Relaxed structures: R-3m KLaO2(10-14) on Fm-3m CaS(100)

5 cells of KLaO2(10-14) on 8 of CaS(100), with [3-2-1-1] along [011]; the film is strained by −2.9% and −4.2% in the plane and +3.2% along its normal. The learned potential PET-MAD placed the film on the substrate, for up to three pairs of terminations. DFT then relaxed up to 6 Å on each side of the interface, with the rest of the substrate held and the rest of the film rigid, and the same atoms of each slab alone.

The interface (56 Ca, 35 K, 35 La, 70 O and 56 S atoms), relaxed in r2SCAN+rVV10:
252
Lattice="8.0386 0 0 0 16.0772 0 0 0 50.4" pbc="T T F"
S 2.013 2.008 6.769
S 6.032 2.008 6.769
S 2.013 6.027 6.769
S 6.032 6.027 6.769
S 2.013 10.046 6.769
S 6.032 10.046 6.769
S 2.013 14.066 6.769
S 6.032 14.066 6.769
Ca 0.003 4.017 6.85
Ca 4.023 4.017 6.85
Ca 0.003 8.036 6.85
Ca 4.023 8.036 6.85
Ca 0.003 12.055 6.85
Ca 4.023 12.055 6.85
Ca 0.003 16.074 6.85
Ca 4.023 16.074 6.85
S 0 -0.001 9.644
S 4.02 -0.001 9.644
Ca 2.012 2.009 9.609
Ca 6.031 2.009 9.609
S 0 4.019 9.644
S 4.02 4.019 9.644
Ca 2.012 6.028 9.609
Ca 6.031 6.028 9.609
S 0 8.038 9.644
S 4.02 8.038 9.644
Ca 2.012 10.047 9.609
Ca 6.031 10.047 9.609
S 0 12.057 9.644
S 4.02 12.057 9.644
Ca 2.012 14.067 9.609
Ca 6.031 14.067 9.609
Ca 0 0 12.466
Ca 4.019 0 12.466
S 2.01 2.01 12.466
S 6.029 2.01 12.466
Ca 0 4.019 12.466
Ca 4.019 4.019 12.466
S 2.01 6.029 12.466
S 6.029 6.029 12.466
Ca 0 8.039 12.466
Ca 4.019 8.039 12.466
S 2.01 10.048 12.466
S 6.029 10.048 12.466
Ca 0 12.058 12.466
Ca 4.019 12.058 12.466
S 2.01 14.067 12.466
S 6.029 14.067 12.466
S 0 0 15.309
S 4.019 0 15.309
Ca 2.01 2.01 15.309
Ca 6.029 2.01 15.309
S 0 4.019 15.309
S 4.019 4.019 15.309
Ca 2.01 6.029 15.309
Ca 6.029 6.029 15.309
S 0 8.039 15.309
S 4.019 8.039 15.309
Ca 2.01 10.048 15.309
Ca 6.029 10.048 15.309
S 0 12.058 15.309
S 4.019 12.058 15.309
Ca 2.01 14.067 15.309
Ca 6.029 14.067 15.309
Ca 0 0 18.151
Ca 4.019 0 18.151
S 2.01 2.01 18.151
S 6.029 2.01 18.151
Ca 0 4.019 18.151
Ca 4.019 4.019 18.151
S 2.01 6.029 18.151
S 6.029 6.029 18.151
Ca 0 8.039 18.151
Ca 4.019 8.039 18.151
S 2.01 10.048 18.151
S 6.029 10.048 18.151
Ca 0 12.058 18.151
Ca 4.019 12.058 18.151
S 2.01 14.067 18.151
S 6.029 14.067 18.151
S 8.031 4.019 20.93
S 0.005 0.004 21.026
Ca 2.002 1.992 20.974
Ca 6.051 1.987 21.012
S 4.026 4.017 20.951
Ca 2.02 6.044 20.973
Ca 6.009 6.05 20.993
S 0.005 8.047 20.974
S 4.012 8.029 21.026
Ca 2.033 10.023 21.021
Ca 6.011 10.021 21.023
S 0.002 12.049 20.988
S 4.024 12.059 20.961
Ca 1.989 14.086 20.995
Ca 6.061 14.088 21.023
S 4.035 16.069 20.964
Ca 8.017 4.028 23.632
Ca 3.987 4.019 23.68
Ca 0.01 8.075 23.723
Ca 3.999 12.014 23.67
Ca 8.024 12.111 23.735
Ca 4.042 16.039 23.697
S 2.088 2.066 23.774
S 1.91 5.982 23.801
S 6.068 5.98 23.839
S 2.051 14.041 23.827
S 6.014 2.038 23.933
S 6.06 10.055 23.893
S 2.013 10.05 23.953
S 5.995 14.067 23.951
Ca 0.171 0.121 24.129
Ca 4.012 7.83 24.117
O 0.429 0.549 26.346
O 3.776 7.321 26.318
K 3.288 1.428 26.914
K 4.989 4.605 26.953
La 1.719 6.124 27.022
K 6.386 7.806 27.002
K 1.637 14.193 26.997
La 0.127 2.853 27.134
O 2.284 3.88 27.1
La 3.181 9.491 27.1
K 7.997 10.925 27.11
La 6.431 15.738 27.149
La 4.957 12.57 27.212
O 7.567 5.155 27.319
O 5.335 10.31 27.321
O 7.066 13.491 27.298
O 0.969 8.408 27.374
O 2.648 11.767 27.415
O 4.221 14.961 27.399
O 5.926 2.05 27.498
O 8.031 2.942 29.475
O 1.579 6.221 29.463
O 3.075 9.419 29.498
O 6.367 15.875 29.532
O 4.72 12.675 29.569
La 5.732 2.113 29.82
K 2.572 3.73 29.809
La 7.398 5.299 29.796
La 0.877 8.522 29.791
La 2.487 11.77 29.825
La 4.107 14.986 29.829
K 0.911 0.471 29.937
K 4.131 6.95 29.91
K 5.692 10.142 29.907
K 7.332 13.358 29.913
O 3.51 1.213 30.11
O 5.183 4.458 30.079
O 6.72 7.568 30.086
O 0.298 10.83 30.108
O 1.911 14.083 30.13
O 5.623 2.157 32.32
O 7.23 5.373 32.32
O 0.799 8.588 32.32
O 2.407 11.804 32.32
O 4.015 15.019 32.32
La 3.406 1.257 32.569
K 0.19 2.87 32.571
La 5.014 4.473 32.569
K 1.798 6.086 32.571
La 6.622 7.688 32.569
K 3.405 9.301 32.571
La 0.191 10.903 32.569
K 5.013 12.517 32.571
La 1.798 14.119 32.569
K 6.621 15.732 32.571
O 1.185 0.36 32.817
O 2.793 3.576 32.817
O 4.401 6.791 32.817
O 6.009 10.007 32.817
O 7.616 13.222 32.817
O 3.252 1.333 35.038
O 4.86 4.548 35.038
O 6.468 7.764 35.038
O 0.037 10.979 35.038
O 1.645 14.195 35.038
La 1.036 0.433 35.288
K 5.858 2.046 35.29
La 2.644 3.648 35.288
K 7.466 5.261 35.29
La 4.251 6.863 35.288
K 1.035 8.477 35.29
La 5.859 10.079 35.288
K 2.643 11.692 35.29
La 7.467 13.294 35.288
K 4.25 14.908 35.29
O 0.423 2.751 35.536
O 2.031 5.966 35.536
O 3.638 9.182 35.536
O 5.246 12.397 35.536
O 6.854 15.613 35.536
O 0.882 0.508 37.757
O 2.49 3.724 37.757
O 4.097 6.939 37.757
O 5.705 10.155 37.757
O 7.313 13.37 37.757
K 3.488 1.222 38.009
La 0.273 2.823 38.006
K 5.096 4.437 38.009
La 1.881 6.039 38.006
K 6.703 7.652 38.009
La 3.489 9.254 38.006
K 0.272 10.868 38.009
La 5.096 12.47 38.006
K 1.88 14.083 38.009
La 6.704 15.685 38.006
O 6.091 1.927 38.255
O 7.699 5.142 38.255
O 1.268 8.357 38.255
O 2.876 11.573 38.255
O 4.483 14.788 38.255
O 0.155 2.885 40.446
O 1.763 6.101 40.446
O 3.37 9.316 40.446
O 4.978 12.531 40.446
O 6.586 15.747 40.446
K 1.151 0.383 40.712
K 2.759 3.598 40.712
K 4.367 6.814 40.712
K 5.974 10.029 40.712
K 7.582 13.245 40.712
La 6.004 1.967 40.762
La 7.612 5.182 40.762
La 1.181 8.398 40.762
La 2.789 11.613 40.762
La 4.396 14.829 40.762
O 3.764 1.081 41.022
O 5.372 4.296 41.022
O 6.98 7.512 41.022
O 0.549 10.727 41.022
O 2.157 13.943 41.022
O 5.833 2.055 43.164
O 7.441 5.27 43.164
O 1.01 8.486 43.164
O 2.618 11.701 43.164
O 4.226 14.917 43.164
La 3.555 1.185 43.383
La 5.163 4.401 43.383
La 6.771 7.616 43.383
La 0.34 10.832 43.383
La 1.948 14.047 43.383
O 1.436 0.232 43.469
O 3.044 3.447 43.469
O 4.651 6.663 43.469
O 6.259 9.878 43.469
O 7.867 13.094 43.469
K 0.416 2.759 43.64
K 2.024 5.974 43.64
K 3.632 9.19 43.64
K 5.24 12.405 43.64
K 6.847 15.621 43.64

The strained slab of R-3m KLaO2(10-14) alone (35 K, 35 La and 70 O atoms), relaxed in r2SCAN+rVV10:
140
Lattice="8.0386 0 0 0 16.0772 0 0 0 30.24" pbc="T T F"
K 3.309 1.304 6.837
K 4.918 4.52 6.831
K 6.525 7.736 6.835
K 0.095 10.951 6.829
K 1.7 14.168 6.849
O 0.675 0.613 6.934
O 2.284 3.828 6.931
O 3.891 7.043 6.932
O 5.499 10.26 6.931
O 7.106 13.475 6.934
La 0.157 2.882 7.032
La 1.765 6.097 7.031
La 3.373 9.312 7.031
La 4.98 12.528 7.031
La 6.587 15.744 7.031
O 5.93 2.005 7.227
O 7.538 5.22 7.226
O 1.107 8.436 7.226
O 2.715 11.65 7.228
O 4.322 14.867 7.228
O 8 2.979 9.371
O 1.569 6.194 9.371
O 3.177 9.409 9.372
O 4.785 12.624 9.371
O 6.393 15.841 9.371
K 0.955 0.472 9.706
La 5.751 2.093 9.654
K 2.563 3.688 9.704
La 7.359 5.309 9.654
K 4.17 6.902 9.706
La 0.928 8.524 9.654
K 5.779 10.118 9.704
La 2.536 11.739 9.655
K 7.386 13.333 9.705
La 4.145 14.954 9.655
O 3.562 1.177 9.94
O 5.17 4.393 9.941
O 6.777 7.609 9.94
O 0.347 10.824 9.941
O 1.955 14.039 9.939
O 5.653 2.138 12.158
O 7.261 5.353 12.158
O 0.83 8.569 12.158
O 2.438 11.784 12.158
O 4.045 15 12.158
La 3.437 1.238 12.407
K 0.22 2.851 12.409
La 5.045 4.453 12.407
K 1.828 6.066 12.409
La 6.652 7.668 12.407
K 3.436 9.282 12.409
La 0.221 10.884 12.407
K 5.043 12.497 12.409
La 1.829 14.099 12.407
K 6.651 15.713 12.409
O 1.216 0.341 12.655
O 2.824 3.556 12.655
O 4.431 6.771 12.655
O 6.039 9.987 12.655
O 7.647 13.202 12.655
O 3.283 1.313 14.876
O 4.891 4.529 14.876
O 6.498 7.744 14.876
O 0.067 10.96 14.876
O 1.675 14.175 14.876
La 1.066 0.413 15.125
K 5.889 2.026 15.128
La 2.674 3.628 15.125
K 7.496 5.242 15.128
La 4.282 6.844 15.125
K 1.065 8.457 15.128
La 5.89 10.059 15.125
K 2.673 11.673 15.128
La 7.497 13.275 15.125
K 4.281 14.888 15.128
O 0.453 2.732 15.374
O 2.061 5.947 15.374
O 3.669 9.162 15.374
O 5.276 12.378 15.374
O 6.884 15.593 15.374
O 0.912 0.489 17.595
O 2.52 3.704 17.595
O 4.128 6.92 17.595
O 5.736 10.135 17.595
O 7.343 13.351 17.595
K 3.518 1.202 17.847
La 0.304 2.804 17.844
K 5.126 4.418 17.847
La 1.911 6.019 17.844
K 6.734 7.633 17.847
La 3.519 9.235 17.844
K 0.303 10.848 17.847
La 5.127 12.45 17.844
K 1.911 14.064 17.847
La 6.735 15.666 17.844
O 6.122 1.907 18.093
O 7.729 5.123 18.093
O 1.298 8.338 18.093
O 2.906 11.553 18.093
O 4.514 14.769 18.093
O 0.185 2.866 20.284
O 1.793 6.081 20.284
O 3.401 9.296 20.284
O 5.008 12.512 20.284
O 6.616 15.727 20.284
K 1.182 0.363 20.55
K 2.79 3.579 20.55
K 4.397 6.794 20.55
K 6.005 10.01 20.55
K 7.613 13.225 20.55
La 6.035 1.948 20.6
La 7.643 5.163 20.6
La 1.212 8.378 20.6
La 2.819 11.594 20.6
La 4.427 14.809 20.6
O 3.795 1.062 20.861
O 5.403 4.277 20.861
O 7.01 7.492 20.861
O 0.58 10.708 20.861
O 2.187 13.923 20.861
O 5.864 2.035 23.002
O 7.472 5.251 23.002
O 1.041 8.466 23.002
O 2.648 11.682 23.002
O 4.256 14.897 23.002
La 3.586 1.166 23.221
La 5.193 4.381 23.221
La 6.801 7.597 23.221
La 0.37 10.812 23.221
La 1.978 14.027 23.221
O 1.466 0.212 23.307
O 3.074 3.428 23.307
O 4.682 6.643 23.307
O 6.29 9.859 23.307
O 7.897 13.074 23.307
K 0.447 2.74 23.478
K 2.055 5.955 23.478
K 3.662 9.17 23.478
K 5.27 12.386 23.478
K 6.878 15.601 23.478
